Relaxed structures: Fm-3m CdF2(111) on R-3m RbHoS2(11-20)

8 cells of CdF2(111) on 2 of RbHoS2(11-20), with [10-1] along [1-10-1]; the film is strained by +4.6% and +1.1% in the plane and −3.2% along its normal. The learned potential PET-MAD placed the film on the substrate, for up to three pairs of terminations. DFT then relaxed up to 6 Å on each side of the interface, with the rest of the substrate held and the rest of the film rigid, and the same atoms of each slab alone.

The interface (48 Cd, 96 F, 18 Ho, 18 Rb and 36 S atoms), relaxed in r2SCAN+rVV10:
216
Lattice="2.3224 7.6049 0 -11.6119 7.6049 0 0 0 48" pbc="T T F"
Rb 0.001 0.001 6.507
Rb -4.644 7.606 6.507
S -7.133 5.215 6.791
S -0.166 5.215 6.791
S -9.119 10 6.791
S -2.151 10 6.791
Ho -2.32 3.806 7.208
Ho -6.965 11.411 7.208
Ho -5.805 3.805 8.723
Ho 1.162 3.805 8.723
Rb -8.127 7.606 8.763
Rb -1.16 7.606 8.763
S -1.11 2.247 8.903
S -3.532 5.362 8.903
S -5.755 9.852 8.903
S -8.177 12.967 8.903
S -6.972 5.257 10.878
S -0.005 5.257 10.878
Rb -11.608 7.604 10.917
Rb -4.641 7.604 10.917
S -9.282 9.954 10.877
S -2.315 9.954 10.877
Ho -2.322 3.804 10.954
Ho -6.967 11.409 10.954
S -1.161 2.338 12.924
Ho -5.806 3.802 12.924
Ho 1.161 3.802 12.924
S -3.484 5.267 12.924
Rb -8.128 7.605 12.924
Rb -1.161 7.605 12.924
S -5.806 9.943 12.924
S -8.128 12.872 12.924
Rb 0 0 14.935
Ho -2.322 3.802 14.935
S -6.967 5.267 14.935
S 0 5.267 14.935
Rb -4.645 7.605 14.935
S -9.29 9.943 14.935
S -2.322 9.943 14.935
Ho -6.967 11.407 14.935
S -1.161 2.338 16.947
Ho -5.806 3.802 16.947
Ho 1.161 3.802 16.947
S -3.484 5.267 16.947
Rb -8.128 7.605 16.947
Rb -1.161 7.605 16.947
S -5.806 9.943 16.947
S -8.128 12.872 16.947
Ho -2.31 3.791 18.94
Rb -4.633 7.56 18.895
Ho -6.976 11.415 18.945
S -6.963 5.255 19.024
S 0.009 5.296 18.964
Rb -11.592 7.608 19
S -2.336 9.919 18.966
S -9.3 9.963 19.012
S -5.767 9.86 20.82
S -1.134 2.391 20.927
S -3.523 5.18 20.865
Ho 1.151 3.872 21.015
Rb -1.204 7.655 21.049
Ho -3.478 11.345 21.003
S -8.092 12.831 21.049
Rb -8.141 7.576 21.168
Rb -4.657 7.486 22.753
Ho -6.914 11.115 22.862
Rb -0.085 0.112 22.998
Ho -2.357 3.81 22.984
S -0.083 5.42 22.974
S -9.332 10.005 23.042
S -7.09 5.143 23.061
S -2.408 9.854 23.174
F -3.731 5.254 23.836
F -6.316 9.277 23.938
F -1.742 1.966 23.979
F -7.093 11.632 25.042
F -1.755 4.369 25.153
F -9.168 13.328 25.249
Cd 0.087 5.999 25.424
F -4.306 7.564 25.438
Cd -9.255 10.898 25.414
Cd -4.872 12.022 25.441
F -10.823 9.087 25.489
Cd -2.637 9.138 25.547
Cd -6.391 8.156 25.791
Cd -3.525 5.481 25.942
F -8 6.54 25.857
Cd -10.019 7.17 25.854
Cd -1.174 2.378 26.015
F -1.811 7.005 26.268
F -4.718 9.99 26.354
F -3.408 2.993 26.539
F 0.461 3.979 26.472
F -5.657 5.586 26.545
F 1.079 7.768 26.458
F -8.36 9.015 26.499
F -8.812 11.322 27.72
F -2.663 9.009 27.891
F -5.309 12.019 27.916
F -10.179 7.138 28.031
F -6.256 8.123 28
F -3.587 5.335 28.133
F 0.011 6.119 28.087
F -1.07 2.352 28.209
Cd 0.609 4.026 28.73
Cd -5.853 5.916 28.735
Cd -2.03 6.907 28.703
Cd 1.585 7.705 28.693
Cd -8.397 8.808 28.715
Cd -4.675 9.762 28.661
Cd -7.278 12.577 28.745
Cd -3.241 3.064 28.758
F -5.386 3.704 29.402
F -7.968 6.6 29.441
F -0.489 8.46 29.449
F -10.413 9.492 29.4
F -6.82 10.348 29.431
F -1.568 4.593 29.488
F -4.202 7.518 29.468
F -9.402 13.209 29.491
F -3.182 3.07 30.984
F 0.591 4.021 30.984
F -5.795 5.922 30.984
F -2.021 6.872 30.984
F 1.753 7.823 30.984
F -8.408 8.774 30.984
F -4.634 9.724 30.984
F -7.247 12.576 30.984
Cd -5.316 3.703 31.716
Cd -1.542 4.654 31.716
Cd -7.929 6.555 31.716
Cd -4.155 7.506 31.716
Cd -0.381 8.456 31.716
Cd -10.541 9.407 31.716
Cd -6.768 10.358 31.716
Cd -9.38 13.21 31.716
F -1.062 2.436 32.448
F -3.674 5.287 32.448
F 0.099 6.238 32.448
F -10.061 7.189 32.448
F -6.287 8.139 32.448
F -2.513 9.09 32.448
F -8.9 10.991 32.448
F -5.126 11.942 32.448
F -5.311 3.704 33.99
F -1.537 4.654 33.99
F -7.924 6.556 33.99
F -4.15 7.506 33.99
F -0.376 8.457 33.99
F -10.537 9.407 33.99
F -6.763 10.358 33.99
F -9.375 13.21 33.99
Cd -1.058 2.436 34.722
Cd -3.671 5.288 34.722
Cd 0.103 6.238 34.722
Cd -10.058 7.189 34.722
Cd -6.284 8.14 34.722
Cd -2.51 9.09 34.722
Cd -8.896 10.991 34.722
Cd -5.123 11.942 34.722
F -3.191 3.069 35.454
F 0.583 4.02 35.454
F -5.803 5.921 35.454
F -2.029 6.872 35.454
F 1.745 7.822 35.454
F -8.416 8.773 35.454
F -4.642 9.724 35.454
F -7.255 12.575 35.454
F -1.03 2.432 36.983
F -3.642 5.284 36.983
F 0.132 6.234 36.983
F -10.029 7.185 36.983
F -6.255 8.135 36.983
F -2.481 9.086 36.983
F -8.868 10.987 36.983
F -5.094 11.938 36.983
Cd -3.155 3.065 37.721
Cd 0.619 4.016 37.721
Cd -5.768 5.917 37.721
Cd -1.994 6.868 37.721
Cd 1.78 7.818 37.721
Cd -8.38 8.769 37.721
Cd -4.606 9.72 37.721
Cd -7.219 12.571 37.721
F -5.28 3.699 38.436
F -1.507 4.65 38.436
F -7.893 6.551 38.436
F -4.119 7.502 38.436
F -0.345 8.452 38.436
F -10.506 9.403 38.436
F -6.732 10.354 38.436
F -9.345 13.205 38.436
F -3.122 3.066 39.979
F 0.652 4.017 39.979
F -5.735 5.918 39.979
F -1.961 6.869 39.979
F 1.813 7.819 39.979
F -8.347 8.77 39.979
F -4.574 9.721 39.979
F -7.186 12.572 39.979
Cd -5.244 3.698 40.723
Cd -1.47 4.649 40.723
Cd -7.857 6.55 40.723
Cd -4.083 7.501 40.723
Cd -0.309 8.451 40.723
Cd -10.469 9.402 40.723
Cd -6.695 10.352 40.723
Cd -9.308 13.204 40.723
F -0.958 2.43 41.44
F -3.57 5.282 41.44
F 0.203 6.233 41.44
F -9.957 7.183 41.44
F -6.183 8.134 41.44
F -2.409 9.085 41.44
F -8.796 10.986 41.44
F -5.022 11.936 41.44

The strained slab of Fm-3m CdF2(111) alone (48 Cd and 96 F atoms), relaxed in r2SCAN+rVV10:
144
Lattice="2.3224 7.6049 0 -11.6119 7.6049 0 0 0 30.24" pbc="T T F"
F -5.407 3.705 6.914
F -1.634 4.653 6.914
F -8.021 6.554 6.916
F -4.246 7.507 6.916
F -0.473 8.455 6.917
F -10.634 9.406 6.914
F -6.859 10.358 6.917
F -9.471 13.209 6.914
Cd -1.119 2.438 7.633
Cd -3.731 5.291 7.633
Cd 0.042 6.239 7.634
Cd -10.119 7.191 7.635
Cd -6.345 8.142 7.633
Cd -2.57 9.093 7.635
Cd -8.958 10.992 7.634
Cd -5.183 11.943 7.634
F -3.246 3.072 8.353
F 0.526 4.02 8.354
F -5.859 5.921 8.352
F -2.085 6.873 8.352
F 1.687 7.823 8.352
F -8.472 8.773 8.353
F -4.699 9.724 8.353
F -7.311 12.575 8.352
F -1.088 2.434 9.902
F -3.699 5.285 9.904
F 0.075 6.233 9.904
F -10.086 7.185 9.904
F -6.313 8.137 9.903
F -2.539 9.087 9.904
F -8.926 10.989 9.904
F -5.152 11.938 9.904
Cd -3.214 3.067 10.624
Cd 0.56 4.016 10.624
Cd -5.826 5.919 10.623
Cd -2.051 6.87 10.623
Cd 1.721 7.821 10.623
Cd -8.439 8.771 10.623
Cd -4.665 9.721 10.624
Cd -7.278 12.573 10.623
F -5.34 3.702 11.348
F -1.566 4.652 11.346
F -7.953 6.552 11.347
F -4.178 7.502 11.347
F -0.405 8.455 11.348
F -10.565 9.405 11.348
F -6.791 10.356 11.348
F -9.405 13.206 11.346
F -3.175 3.063 12.885
F 0.599 4.014 12.885
F -5.788 5.915 12.885
F -2.014 6.866 12.885
F 1.76 7.816 12.885
F -8.4 8.767 12.885
F -4.626 9.717 12.885
F -7.239 12.569 12.885
Cd -5.309 3.697 13.616
Cd -1.535 4.647 13.616
Cd -7.921 6.549 13.616
Cd -4.147 7.499 13.616
Cd -0.374 8.45 13.616
Cd -10.534 9.4 13.616
Cd -6.76 10.351 13.616
Cd -9.373 13.203 13.616
F -1.054 2.429 14.349
F -3.667 5.281 14.349
F 0.107 6.231 14.349
F -10.053 7.182 14.349
F -6.279 8.133 14.349
F -2.506 9.083 14.349
F -8.892 10.984 14.349
F -5.118 11.935 14.349
F -5.304 3.697 15.89
F -1.53 4.648 15.89
F -7.917 6.549 15.89
F -4.143 7.499 15.89
F -0.369 8.45 15.89
F -10.529 9.401 15.89
F -6.755 10.351 15.89
F -9.368 13.203 15.89
Cd -1.051 2.429 16.622
Cd -3.664 5.281 16.622
Cd 0.11 6.232 16.622
Cd -10.05 7.182 16.622
Cd -6.276 8.133 16.622
Cd -2.502 9.084 16.622
Cd -8.889 10.985 16.622
Cd -5.115 11.935 16.622
F -3.183 3.063 17.354
F 0.591 4.013 17.354
F -5.796 5.915 17.354
F -2.022 6.865 17.354
F 1.752 7.816 17.354
F -8.408 8.766 17.354
F -4.635 9.717 17.354
F -7.247 12.569 17.354
F -1.022 2.425 18.884
F -3.635 5.277 18.884
F 0.139 6.227 18.884
F -10.021 7.178 18.884
F -6.247 8.129 18.884
F -2.474 9.079 18.884
F -8.86 10.98 18.884
F -5.086 11.931 18.884
Cd -3.147 3.059 19.621
Cd 0.627 4.009 19.621
Cd -5.76 5.91 19.621
Cd -1.986 6.861 19.621
Cd 1.788 7.812 19.621
Cd -8.373 8.762 19.621
Cd -4.599 9.713 19.621
Cd -7.211 12.565 19.621
F -5.273 3.693 20.336
F -1.499 4.643 20.336
F -7.886 6.545 20.336
F -4.112 7.495 20.336
F -0.338 8.446 20.336
F -10.498 9.396 20.336
F -6.724 10.347 20.336
F -9.337 13.199 20.336
F -3.115 3.06 21.879
F 0.659 4.01 21.879
F -5.727 5.911 21.879
F -1.953 6.862 21.879
F 1.821 7.813 21.879
F -8.34 8.763 21.879
F -4.566 9.714 21.879
F -7.179 12.566 21.879
Cd -5.236 3.691 22.623
Cd -1.462 4.642 22.623
Cd -7.849 6.543 22.623
Cd -4.075 7.494 22.623
Cd -0.301 8.444 22.623
Cd -10.462 9.395 22.623
Cd -6.688 10.346 22.623
Cd -9.3 13.197 22.623
F -0.95 2.424 23.34
F -3.563 5.275 23.34
F 0.211 6.226 23.34
F -9.949 7.177 23.34
F -6.176 8.127 23.34
F -2.402 9.078 23.34
F -8.788 10.979 23.34
F -5.014 11.93 23.34
